Relaxed point defects in Tl2HfO3 (P21/m)

Each is one defect in a periodic cell, named by the atoms that it adds and removes. Nearby atoms may have rearranged, and its site needn't be the most stable one. Unless it was free, the lattice is the bulk crystal's, which may come from another functional.

One interstitial Ga atom (GaHf8O24Tl16, charge +3), loosely relaxed in r2SCAN+rVV10:
49
Lattice="7.3871 -6.5548 0.307 -7.3871 -6.5548 -0.307 -5.4704 0 -8.958" pbc="T T T"
Tl -7.171 -10.659 -9.005
Tl -7.198 -7.383 -8.989
Tl -7.224 -4.134 -8.99
Tl 0.245 -7.371 -8.699
O -4.496 -10.686 -7.204
O -4.51 -7.354 -7.204
O -9.363 -5.694 -7.227
O -4.408 -3.998 -7.011
O -4.398 -0.918 -7.013
O -1.99 -5.785 -6.925
O -1.957 -9.012 -6.837
O -1.891 -2.463 -6.84
Hf -9.983 -7.324 -6.246
Ga -5.02 -2.455 -6.227
Tl -6.099 -9.021 -6.106
Tl -6.019 -5.689 -6.051
Hf -2.946 -10.684 -5.956
Hf -2.957 -7.348 -5.957
Hf -2.603 -4.151 -5.94
Tl 1.356 -5.78 -5.759
Tl -0.149 -9.011 -5.48
O -3.76 -9.018 -4.851
O -3.645 -12.286 -4.832
O -3.659 -5.741 -4.837
O -3.755 -2.457 -4.833
O -1.584 -10.525 -4.272
O -1.604 -7.484 -4.27
O -1.678 -4.071 -4.139
O -1.671 -0.845 -4.136
Tl -6.78 -7.395 -3.211
Hf -2.604 -9.014 -3.053
Hf -2.6 -12.308 -3.016
Hf -2.61 -5.72 -3.018
Hf -2.629 -2.458 -2.991
Tl 0.588 -4.077 -2.889
Tl 0.726 -10.68 -2.74
Tl 0.674 -7.328 -2.735
O -3.416 -10.647 -2.158
O -3.416 -7.379 -2.151
O -3.43 -4.124 -2.09
O -0.943 -12.274 -1.867
O -0.962 -9.005 -1.853
O -0.968 -5.741 -1.857
O 3.966 -7.341 -1.781
O -1.003 -2.459 -1.825
Tl -5.477 -5.766 -0.323
Tl 2.262 -2.455 -0.23
Tl 1.888 -9.001 -0.001
Tl 1.947 -5.696 -0.018

One interstitial Ga atom (GaHf8O24Tl16, charge +1), loosely relaxed in r2SCAN+rVV10:
49
Lattice="7.3871 -6.5548 0.307 -7.3871 -6.5548 -0.307 -5.4704 0 -8.958" pbc="T T T"
Tl -7.123 -10.674 -8.944
Tl -3.592 -9.007 -8.879
Tl -7.118 -7.349 -8.943
Tl -7.585 -4.119 -8.925
Tl -0.023 -7.366 -8.672
Ga -5.262 -2.479 -7.631
O -9.368 -5.725 -7.165
O -4.471 -10.676 -7.133
O -4.456 -7.367 -7.139
O -4.318 -4.051 -7.112
O -4.329 -0.879 -7.126
O -1.962 -5.75 -6.85
O -1.915 -9.017 -6.767
O -1.824 -2.457 -6.842
Tl -6.018 -9.018 -5.993
Tl -5.93 -5.621 -6.036
Hf -2.872 -10.695 -5.909
Hf -2.863 -7.336 -5.912
Hf -2.675 -4.058 -5.906
Hf -2.68 -0.858 -5.913
Tl 1.437 -5.861 -5.701
Tl 0.155 -9.007 -5.386
O -3.623 -2.457 -4.857
O -3.705 -12.289 -4.811
O -3.711 -9.013 -4.8
O -3.707 -5.739 -4.817
O -1.64 -10.634 -4.187
O -1.645 -7.387 -4.172
O -1.666 -4.126 -4.103
O -1.662 -0.787 -4.113
Hf -2.501 -9.015 -3.057
Tl -6.888 -7.396 -3.15
Hf -2.608 -12.293 -3.02
Hf -2.635 -5.73 -3.015
Hf -2.699 -2.453 -3.028
Tl 0.465 -4.071 -2.773
Tl 0.781 -10.71 -2.709
Tl 0.734 -7.293 -2.67
O -3.547 -4.118 -2.182
O -3.386 -10.605 -2.099
O -3.403 -7.429 -2.093
O 3.859 -7.338 -1.875
O -0.984 -12.279 -1.806
O -0.888 -9.015 -1.829
O -1.032 -5.729 -1.796
O -1.082 -2.443 -1.827
Tl -4.864 -9.024 -0.762
Tl -5.547 -5.788 -0.234
Tl 1.982 -5.687 0.065

One interstitial Ga atom (GaHf8O24Tl16, charge +2, atomic moments summing to 0.7 μB), loosely relaxed in r2SCAN+rVV10:
49
Lattice="7.3871 -6.5548 0.307 -7.3871 -6.5548 -0.307 -5.4704 0 -8.958" pbc="T T T"
Tl -7.169 -10.668 -8.978
Tl -7.174 -7.369 -8.976
Tl -7.317 -4.107 -8.97
Tl 0.212 -7.395 -8.691
O -4.493 -10.693 -7.168
O -4.487 -7.358 -7.158
O -9.294 -5.654 -7.193
O -4.227 -0.885 -7.181
O -4.268 -4.016 -7.131
O -1.933 -5.805 -6.904
O -1.782 -2.464 -6.851
O -1.945 -9.021 -6.8
Ga -4.979 -2.427 -6.439
Hf -9.919 -7.328 -6.276
Tl -6.063 -9.023 -6.08
Tl -5.939 -5.634 -6.076
Hf -2.557 -4.135 -5.965
Hf -2.926 -10.685 -5.931
Hf -2.912 -7.351 -5.931
Tl 1.423 -5.852 -5.753
Tl -0.078 -9.065 -5.312
O -3.673 -12.346 -4.87
O -3.675 -5.701 -4.861
O -3.71 -2.444 -4.945
O -3.764 -9.013 -4.826
O -1.737 -10.639 -4.165
O -1.71 -7.399 -4.168
O -1.677 -4.08 -4.137
O -1.662 -0.83 -4.138
Tl -6.834 -7.374 -3.228
Hf -2.637 -12.292 -3.026
Hf -2.651 -9.018 -3.019
Hf -2.652 -5.728 -3.022
Hf -2.657 -2.452 -3.039
Tl 0.53 -4.083 -2.877
Tl 0.705 -10.67 -2.694
Tl 0.629 -7.317 -2.715
O -3.472 -10.656 -2.103
O -3.471 -7.373 -2.105
O -3.48 -4.092 -2.124
O -1.037 -2.452 -1.855
O -0.998 -12.295 -1.843
O -1.008 -9.01 -1.832
O 3.909 -7.368 -1.828
O -1.026 -5.719 -1.836
Tl -5.485 -5.746 -0.335
Tl 2.219 -2.461 -0.296
Tl 1.931 -8.997 0.035
Tl 1.997 -5.731 -0.028

One interstitial Ga atom (GaHf8O24Tl16, charge +3), loosely relaxed in HSE06:
49
Lattice="7.3871 -6.5548 0.307 -7.3871 -6.5548 -0.307 -5.4704 0 -8.958" pbc="T T T"
Tl -7.202 -7.391 -9.016
Tl -7.218 -4.14 -9.017
O -4.489 -10.685 -7.201
O -4.497 -7.36 -7.204
O -9.381 -5.698 -7.22
O -4.415 -3.99 -6.991
O -4.406 -0.926 -6.993
O -2.006 -5.777 -6.92
O -1.956 -9.012 -6.821
O -1.906 -2.461 -6.823
Hf -9.998 -7.322 -6.237
Ga -5.01 -2.455 -6.204
Tl -6.085 -9.019 -6.119
Tl -6.009 -5.7 -6.063
Hf -2.954 -10.687 -5.942
Hf -2.96 -7.344 -5.943
Hf -2.616 -4.15 -5.932
Tl 1.354 -5.78 -5.772
Tl -0.184 -9.011 -5.478
O -3.643 -12.285 -4.824
O -3.759 -9.017 -4.849
O -3.654 -5.742 -4.829
O -3.752 -2.458 -4.818
O -1.589 -10.524 -4.278
O -1.608 -7.484 -4.274
O -1.684 -4.067 -4.142
O -1.676 -0.848 -4.14
Tl -6.787 -7.392 -3.225
Hf -2.591 -9.013 -3.061
Hf -2.595 -12.314 -3.019
Hf -2.603 -5.715 -3.021
Hf -2.618 -2.458 -2.992
Tl 0.58 -4.08 -2.902
Tl 0.716 -10.671 -2.748
Tl 0.662 -7.335 -2.744
O -3.4 -10.65 -2.169
O -3.402 -7.376 -2.162
O -3.416 -4.122 -2.093
O -0.94 -12.274 -1.877
O -0.962 -9.004 -1.854
O -0.963 -5.739 -1.867
O 3.981 -7.344 -1.782
O -0.997 -2.46 -1.827
Tl -5.47 -5.75 -0.301
Tl 2.261 -2.453 -0.207
Tl -1.702 -10.659 -0.074
Tl 1.882 -9.001 0.015
Tl 1.958 -5.703 -0.002
Tl 5.726 -7.373 0.235

One interstitial Ga atom (GaHf8O24Tl16, charge +2, atomic moments summing to 0.7 μB), relaxed in HSE06:
49
Lattice="7.3871 -6.5548 0.307 -7.3871 -6.5548 -0.307 -5.4704 0 -8.958" pbc="T T T"
Tl -7.176 -10.669 -8.999
Tl -7.186 -7.375 -8.994
Tl -7.322 -4.109 -8.994
Tl 0.219 -7.4 -8.709
O -4.485 -10.692 -7.158
O -4.478 -7.361 -7.151
O -9.309 -5.657 -7.19
O -4.226 -0.891 -7.177
O -4.271 -4.008 -7.121
O -1.945 -5.799 -6.899
O -1.929 -9.019 -6.773
O -1.79 -2.463 -6.83
Ga -4.951 -2.425 -6.438
Hf -9.927 -7.325 -6.272
Tl -6.047 -9.023 -6.084
Tl -5.928 -5.641 -6.081
Hf -2.563 -4.135 -5.959
Hf -2.923 -10.689 -5.917
Hf -2.911 -7.347 -5.919
Tl 1.43 -5.85 -5.758
Tl -0.091 -9.062 -5.32
O -3.674 -12.345 -4.866
O -3.673 -5.701 -4.859
O -3.71 -2.443 -4.94
O -3.758 -9.013 -4.828
O -1.744 -10.644 -4.163
O -1.717 -7.394 -4.169
O -1.684 -4.079 -4.137
O -1.669 -0.829 -4.138
Tl -6.85 -7.366 -3.24
Hf -2.642 -12.294 -3.027
Hf -2.639 -9.019 -3.03
Hf -2.653 -5.73 -3.026
Hf -2.655 -2.452 -3.041
Tl 0.51 -4.085 -2.886
Tl 0.695 -10.658 -2.691
Tl 0.621 -7.327 -2.722
O -3.463 -10.654 -2.11
O -3.462 -7.378 -2.113
O -3.471 -4.092 -2.133
O -1.037 -2.451 -1.859
O -1.004 -12.296 -1.848
O -1.014 -9.006 -1.825
O 3.915 -7.373 -1.833
O -1.028 -5.722 -1.845
Tl -5.491 -5.732 -0.315
Tl 2.24 -2.459 -0.303
Tl 2.003 -5.737 -0.01
Tl 1.939 -9 0.059

One interstitial Ga atom (GaHf8O24Tl16, charge +1), relaxed in HSE06:
49
Lattice="7.3871 -6.5548 0.307 -7.3871 -6.5548 -0.307 -5.4704 0 -8.958" pbc="T T T"
Tl -11.007 -5.775 -9.169
Tl -7.118 -10.671 -8.97
Tl -7.114 -7.357 -8.966
Tl -3.482 -5.685 -8.872
Tl -7.587 -4.109 -8.938
Tl -3.586 -9.007 -8.847
Tl -0.027 -7.38 -8.69
Ga -5.225 -2.467 -7.636
O -9.377 -5.726 -7.164
O -4.469 -10.681 -7.122
O -4.453 -7.367 -7.132
O -4.322 -4.038 -7.103
O -4.323 -0.879 -7.118
O -1.915 -9.015 -6.751
O -1.979 -5.742 -6.846
O -1.834 -2.457 -6.83
Tl -6.009 -9.019 -5.992
Tl -5.922 -5.626 -6.028
Hf -2.873 -10.699 -5.902
Hf -2.867 -7.332 -5.905
Hf -2.676 -4.054 -5.898
Hf -2.675 -0.857 -5.906
Tl 1.447 -5.862 -5.686
Tl 0.127 -9.008 -5.391
O -3.616 -2.454 -4.853
O -3.703 -12.296 -4.81
O -3.709 -9.015 -4.803
O -3.709 -5.733 -4.815
O -1.656 -10.646 -4.184
O -1.661 -7.375 -4.172
O -1.67 -4.13 -4.103
O -1.663 -0.785 -4.113
Hf -2.486 -9.016 -3.077
Tl -6.905 -7.391 -3.147
Hf -2.613 -12.296 -3.023
Hf -2.637 -5.732 -3.019
Hf -2.694 -2.455 -3.031
Tl 0.451 -4.079 -2.773
Tl 0.768 -10.701 -2.711
Tl 0.725 -7.302 -2.658
O -3.534 -4.117 -2.186
O -3.381 -10.599 -2.111
O -3.398 -7.438 -2.1
O 3.87 -7.345 -1.881
O -0.994 -12.281 -1.808
O -0.893 -9.014 -1.834
O -1.041 -5.729 -1.799
O -1.075 -2.447 -1.841
Tl -4.848 -9.028 -0.801
